Relaxed structures from a DFT study of a regular O atom near the interface of amorphous Al2O3 on bixbyite In2O3(001)

They can include metastable forms and reference structures, such as a clean host or a free molecule. Learned potentials proposed many of the starting structures, and made any amorphous part.

A reaction's end (Al44HIn48O138, charge +1), relaxed in HSE06:
231
Lattice="10.1571 0 0 0 10.1571 0 0 0 26.5713" pbc="T T T"
O 6.506 4.008 0.126
O 1.968 4.498 0.269
O 3.882 9.457 0.345
In 2.676 7.764 0.966
In 7.889 2.677 1.122
In 0.104 4.934 1.097
In 0.221 9.824 1.089
In 2.732 2.784 1.24
In 7.628 7.739 1.164
In 5.296 0.552 1.252
In 5.364 5.416 1.26
O 9.32 1.232 2.096
O 1.204 6.425 2.146
O 6.325 9.081 2.129
O 4.216 4.026 2.234
O 4.016 6.777 2.321
O 1.726 9.159 2.418
O 3.675 1.329 2.546
O 8.754 4.12 2.482
O 6.801 6.326 2.523
O 9.088 8.656 2.477
O 6.509 1.721 2.617
O 1.385 3.622 2.68
In 7.834 0.119 3.331
In 2.666 5.236 3.32
In 9.992 2.667 3.688
In 0.494 7.751 3.66
In 5.529 7.753 3.669
In 4.931 2.67 3.766
In 2.676 0.15 3.996
In 7.805 5.216 4.063
O 1.363 1.697 4.837
O 6.455 3.674 4.826
O 9.118 6.8 4.802
O 4.018 8.72 4.753
O 6.8 9.183 4.849
O 8.759 1.269 4.865
O 3.672 4.131 4.906
O 1.742 6.351 4.881
O 6.332 6.433 5.23
O 1.267 9.107 5.207
O 4.11 1.33 5.274
O 9.22 4.029 5.258
In 0.169 0.494 6.222
In 2.699 2.704 6.226
In 7.791 2.694 6.228
In 5.232 4.898 6.237
In 0.171 5.582 6.224
In 2.686 7.775 6.214
In 7.766 7.776 6.206
In 5.242 9.964 6.204
O 6.353 1.362 7.175
O 1.285 4.05 7.213
O 4.109 6.437 7.196
O 9.194 9.12 7.168
O 8.747 6.363 7.549
O 3.656 9.205 7.54
O 1.729 1.287 7.585
O 9.132 1.728 7.636
O 6.811 4.124 7.556
O 1.351 6.815 7.644
O 6.422 8.754 7.615
O 4.038 3.666 7.671
In 7.767 0.169 8.388
In 2.697 5.245 8.431
In 4.875 7.796 8.739
In 9.965 7.789 8.747
In 0.51 2.708 8.76
In 5.587 2.71 8.765
In 2.693 0.175 9.099
In 7.783 5.251 9.083
O 6.427 6.827 9.819
O 6.811 1.296 9.926
O 4.031 1.748 9.939
O 9.134 3.678 9.868
O 1.34 8.77 9.88
O 8.738 9.22 9.919
O 1.725 4.138 9.995
O 3.648 6.388 9.961
O 6.376 4.072 10.303
O 9.212 6.443 10.32
O 4.095 9.162 10.307
O 1.269 1.377 10.354
In 7.741 7.797 11.249
In 5.217 0.54 11.293
In 2.686 2.701 11.345
In 7.802 2.728 11.264
In 0.161 4.901 11.3
In 5.263 5.62 11.266
In 2.688 7.831 11.284
In 0.129 10.008 11.279
O 4.143 4.06 12.206
O 6.304 9.148 12.198
O 9.197 1.387 12.367
O 1.254 6.443 12.353
O 6.439 1.811 12.612
O 8.783 4.134 12.633
O 6.817 6.377 12.576
O 9.102 8.783 12.617
O 4.036 6.897 12.668
O 1.676 9.203 12.652
O 1.405 3.679 12.795
O 3.62 1.341 12.851
In 7.699 0.142 13.391
In 2.771 5.31 13.407
In 4.943 2.757 13.802
In 0.391 7.764 13.776
In 10.001 2.746 13.9
In 5.528 7.788 13.876
In 7.89 5.333 14.138
In 2.544 0.084 14.254
O 6.973 9.006 14.849
O 4.059 4.459 14.876
O 8.929 7.001 14.861
O 4.15 9.079 14.946
O 6.711 3.596 15.02
O 1.04 1.406 15.085
O 8.66 1.137 15.191
O 5.76 1.304 15.206
O 6.177 6.247 15.225
O 9.345 4.162 15.333
O 2.101 6.255 15.262
O 1.115 8.892 15.445
Al 7.238 2.029 15.751
Al 7.951 8.069 15.906
Al 4.743 0.168 16.04
Al 10.112 0.165 16.078
Al 5.817 4.756 16.055
O 3.311 1.173 16.279
Al 3.06 4.967 16.312
O 1.637 3.871 16.414
Al 1.878 2.075 16.733
Al 0.083 4.79 16.687
Al 1.68 7.343 16.653
O 9.115 9.039 16.889
O 4.581 4.067 17.157
O 0.144 6.504 17.211
O 7.324 4.939 17.282
O 7.024 7.679 17.356
O 0.583 1.064 17.534
O 7.289 2.074 17.54
O 5.546 9.917 17.528
O 2.96 6.217 17.615
O 1.413 8.516 18.044
Al 7.899 3.603 18.251
O 9.697 3.946 18.262
Al 7.458 6.332 18.337
Al 9.816 8.086 18.311
O 2.357 2.738 18.507
Al 5.82 8.363 18.531
Al 6.42 0.824 18.637
Al 4.079 3.192 18.571
O 4.131 8.139 18.989
Al 0.724 0.655 19.259
Al 3.623 6.358 19.34
O 6.027 6.544 19.29
O 4.979 1.809 19.377
Al 0.979 3.552 19.366
O 8.786 6.925 19.408
Al 2.531 8.692 19.382
O 6.759 9.445 19.599
O 9.683 9.494 19.602
H 8.533 1.761 19.661
O 6.908 3.878 19.665
O 4.195 4.566 19.668
O 2.389 0.239 19.816
O 7.697 1.381 19.982
O 0.103 2.139 20.144
O 2.166 7.201 20.236
O 1.743 4.689 20.415
Al 5.905 5.315 20.597
Al 8.216 9.709 20.685
Al 3.929 0.974 20.791
Al 6.437 2.616 20.914
O 4.361 6.318 21.189
Al 8.562 6.727 21.229
Al 3.621 4.19 21.387
O 3.108 2.42 21.546
Al 1.664 6.111 21.606
O 5.581 1.21 21.705
O 7.295 5.639 21.682
Al 9.336 2.253 21.754
O 5.42 3.934 21.753
O 7.872 8.306 21.795
O 3.741 9.495 21.782
O 9.137 0.496 22.032
O 7.773 2.941 22.049
O 10.046 6.106 21.994
Al 3.995 7.714 22.218
O 0.194 3.386 22.6
O 2.568 4.654 22.752
O 2.386 7.334 22.823
O 1.466 0.962 22.942
Al 1.885 2.857 22.883
Al 6.942 4.226 23.085
Al 2.924 0.001 23.203
Al 0.005 0.039 23.425
Al 9.965 4.981 23.426
Al 6.939 8.271 23.372
Al 5.739 1.172 23.469
O 5.22 7.737 23.508
O 0.116 8.542 23.96
O 6.913 10.011 23.977
O 4.112 0.919 24.107
O 6.17 2.728 24.136
O 8.429 4.671 24.149
O 6.134 5.394 24.145
O 7.964 7.368 24.447
Al 1.768 7.681 24.531
O 1.721 3.113 24.645
O 0.878 5.858 24.563
O 2.504 9.338 24.645
O 9.499 1.05 24.776
Al 4.843 6.333 24.904
Al 2.368 4.863 25.164
Al 7.489 5.79 25.271
Al 7.935 0.34 25.386
O 4.151 4.574 25.351
O 3.144 6.781 25.422
Al 9.463 7.763 25.42
Al 0.495 2.236 25.595
Al 5.3 3.244 25.589
Al 3.237 0.459 25.757
O 6.038 6.705 26.287
O 0.9 8.065 26.326
O 8.628 9.144 26.319
O 4.237 1.985 26.431
O 1.602 1.145 26.541
O 6.946 1.175 26.507
O 8.804 6.333 26.547
O 9.603 3.214 26.557

A reaction's end (Al44HIn48O138, charge +1), relaxed in HSE06:
231
Lattice="10.1571 0 0 0 10.1571 0 0 0 26.5713" pbc="T T T"
O 1.562 1.057 0.011
O 9.568 3.171 0.049
O 6.564 3.958 0.211
O 1.97 4.529 0.235
O 3.862 9.406 0.365
In 2.64 7.728 0.984
In 0.106 4.917 1.074
In 0.202 9.801 1.125
In 7.879 2.643 1.2
In 2.734 2.805 1.22
In 5.316 5.373 1.199
In 7.615 7.696 1.162
In 5.269 0.511 1.283
O 9.305 1.202 2.137
O 6.321 9.049 2.135
O 1.184 6.405 2.154
O 4.205 4.001 2.259
O 3.997 6.745 2.301
O 1.707 9.124 2.431
O 3.651 1.311 2.548
O 8.771 4.115 2.512
O 6.767 6.287 2.51
O 9.072 8.619 2.481
O 6.489 1.676 2.654
O 1.381 3.605 2.664
In 2.655 5.213 3.322
In 7.822 0.084 3.353
In 9.992 2.663 3.702
In 0.478 7.723 3.673
In 5.513 7.715 3.655
In 4.912 2.65 3.775
In 2.663 0.133 3.997
In 7.786 5.2 4.058
O 4.007 8.695 4.744
O 1.353 1.684 4.841
O 6.441 3.656 4.83
O 9.101 6.781 4.809
O 8.75 1.251 4.877
O 3.655 4.116 4.919
O 1.731 6.33 4.884
O 6.784 9.155 4.855
O 6.318 6.414 5.231
O 1.256 9.092 5.211
O 4.093 1.309 5.28
O 9.208 4.013 5.273
In 0.157 0.479 6.224
In 2.689 2.689 6.232
In 7.779 2.679 6.228
In 5.22 4.882 6.237
In 0.157 5.565 6.228
In 2.677 7.758 6.21
In 7.751 7.756 6.208
In 5.231 9.945 6.198
O 6.338 1.347 7.171
O 1.276 4.038 7.218
O 4.099 6.424 7.198
O 9.182 9.105 7.166
O 3.645 9.191 7.536
O 1.717 1.273 7.585
O 9.121 1.714 7.641
O 6.8 4.112 7.557
O 8.737 6.352 7.552
O 1.342 6.803 7.644
O 6.411 8.742 7.616
O 4.026 3.655 7.676
In 7.755 0.158 8.381
In 2.688 5.236 8.431
In 4.862 7.786 8.735
In 9.957 7.781 8.742
In 0.499 2.699 8.756
In 5.58 2.7 8.76
In 2.686 0.166 9.094
In 7.772 5.243 9.079
O 6.417 6.821 9.812
O 6.803 1.289 9.918
O 4.021 1.742 9.935
O 9.127 3.677 9.857
O 1.332 8.763 9.877
O 8.731 9.216 9.914
O 1.717 4.133 9.996
O 3.639 6.381 9.964
O 1.262 1.373 10.349
O 6.364 4.067 10.301
O 9.206 6.44 10.316
O 4.086 9.155 10.303
In 7.799 2.726 11.249
In 7.733 7.795 11.234
In 5.21 0.536 11.28
In 2.676 2.697 11.339
In 0.156 4.9 11.294
In 5.257 5.62 11.263
In 2.68 7.827 11.283
In 0.124 10.005 11.269
O 4.133 4.065 12.211
O 6.295 9.146 12.189
O 9.197 1.385 12.358
O 1.246 6.443 12.355
O 6.436 1.81 12.588
O 8.778 4.129 12.614
O 6.816 6.38 12.561
O 9.092 8.784 12.605
O 1.673 9.206 12.648
O 4.024 6.896 12.675
O 3.611 1.34 12.841
O 1.407 3.677 12.794
In 7.695 0.147 13.37
In 2.759 5.308 13.416
In 4.94 2.764 13.769
In 0.379 7.773 13.762
In 10.002 2.741 13.891
In 5.519 7.804 13.865
In 7.9 5.345 14.116
In 2.541 0.091 14.255
O 6.965 9.027 14.835
O 4.062 4.465 14.896
O 8.925 7.017 14.864
O 6.716 3.603 14.989
O 4.143 9.087 14.964
O 5.737 1.307 15.143
O 1.05 1.417 15.096
O 8.658 1.159 15.184
O 6.18 6.258 15.189
O 9.399 4.218 15.275
O 2.059 6.211 15.276
O 1.109 8.891 15.431
Al 7.207 2.022 15.714
Al 7.94 8.087 15.887
Al 4.749 0.193 16.039
Al 5.796 4.768 16.004
Al 10.12 0.19 16.075
O 3.316 1.179 16.306
Al 3.07 4.969 16.343
O 1.653 3.866 16.514
Al 1.674 7.347 16.636
Al 0.102 4.793 16.664
Al 1.921 2.094 16.802
O 9.101 9.06 16.875
O 4.61 4.1 17.172
O 0.158 6.487 17.242
O 7.255 4.941 17.269
O 6.983 7.685 17.319
O 0.59 1.109 17.544
O 7.183 2.071 17.487
O 5.591 9.991 17.514
O 3.037 6.282 17.581
O 1.388 8.552 17.991
O 9.473 3.859 18.113
Al 7.714 3.555 18.24
Al 7.365 6.335 18.312
Al 9.786 8.101 18.291
Al 5.83 8.46 18.46
O 2.529 2.762 18.612
Al 4.24 3.241 18.625
H 9.985 3.196 18.599
Al 6.499 0.854 18.698
O 4.165 8.233 18.967
O 5.89 6.518 19.239
Al 0.685 0.662 19.253
Al 3.802 6.415 19.267
Al 2.543 8.737 19.28
O 5.011 1.795 19.415
O 8.702 6.951 19.36
O 6.79 9.429 19.568
O 9.682 9.497 19.593
O 6.795 3.895 19.657
O 4.197 4.609 19.734
O 2.374 0.25 19.801
O 7.687 1.442 20.022
O 0.311 2.227 20.134
O 2.208 7.223 20.093
Al 1.826 3.179 20.177
Al 5.914 5.277 20.586
Al 8.2 9.869 20.648
Al 3.954 0.962 20.776
Al 6.494 2.556 20.919
O 1.984 4.766 20.91
Al 8.485 6.834 21.183
O 4.387 6.291 21.307
O 2.981 2.461 21.385
Al 1.537 6.399 21.464
Al 9.338 2.307 21.614
O 7.272 5.708 21.639
Al 3.732 4.461 21.661
O 5.512 1.248 21.77
O 5.472 3.931 21.799
O 7.856 8.416 21.778
O 3.747 9.488 21.78
O 9.989 6.192 21.902
O 9.21 0.565 21.995
O 7.811 3.002 22.054
Al 4.033 7.73 22.261
O 0.298 3.392 22.535
O 2.373 7.332 22.748
O 1.519 0.951 22.979
Al 1.952 2.798 23.07
Al 6.932 4.222 23.094
Al 2.944 10.116 23.222
O 3.012 4.297 23.269
Al 9.978 4.987 23.334
Al 0.005 0.076 23.413
Al 6.95 8.332 23.358
Al 5.71 1.198 23.519
O 5.246 7.781 23.536
O 0.139 8.568 23.94
O 6.9 10.047 23.993
O 4.07 0.946 24.122
O 8.449 4.71 24.093
O 6.135 5.402 24.15
O 6.177 2.739 24.186
O 0.948 5.813 24.424
O 7.982 7.411 24.414
Al 1.771 7.62 24.513
O 2.558 9.262 24.643
O 9.47 1.032 24.785
O 1.639 3.015 24.78
Al 4.891 6.343 24.954
Al 2.474 4.792 25.097
Al 7.533 5.833 25.225
O 3.173 6.718 25.311
Al 7.916 0.341 25.412
Al 9.471 7.799 25.405
Al 0.429 2.164 25.677
Al 5.365 3.193 25.694
O 4.282 4.605 25.68
Al 3.206 0.412 25.786
O 6.105 6.726 26.291
O 0.924 7.995 26.283
O 8.641 9.148 26.336
O 6.912 1.162 26.531
O 4.222 1.936 26.454
O 8.832 6.338 26.504
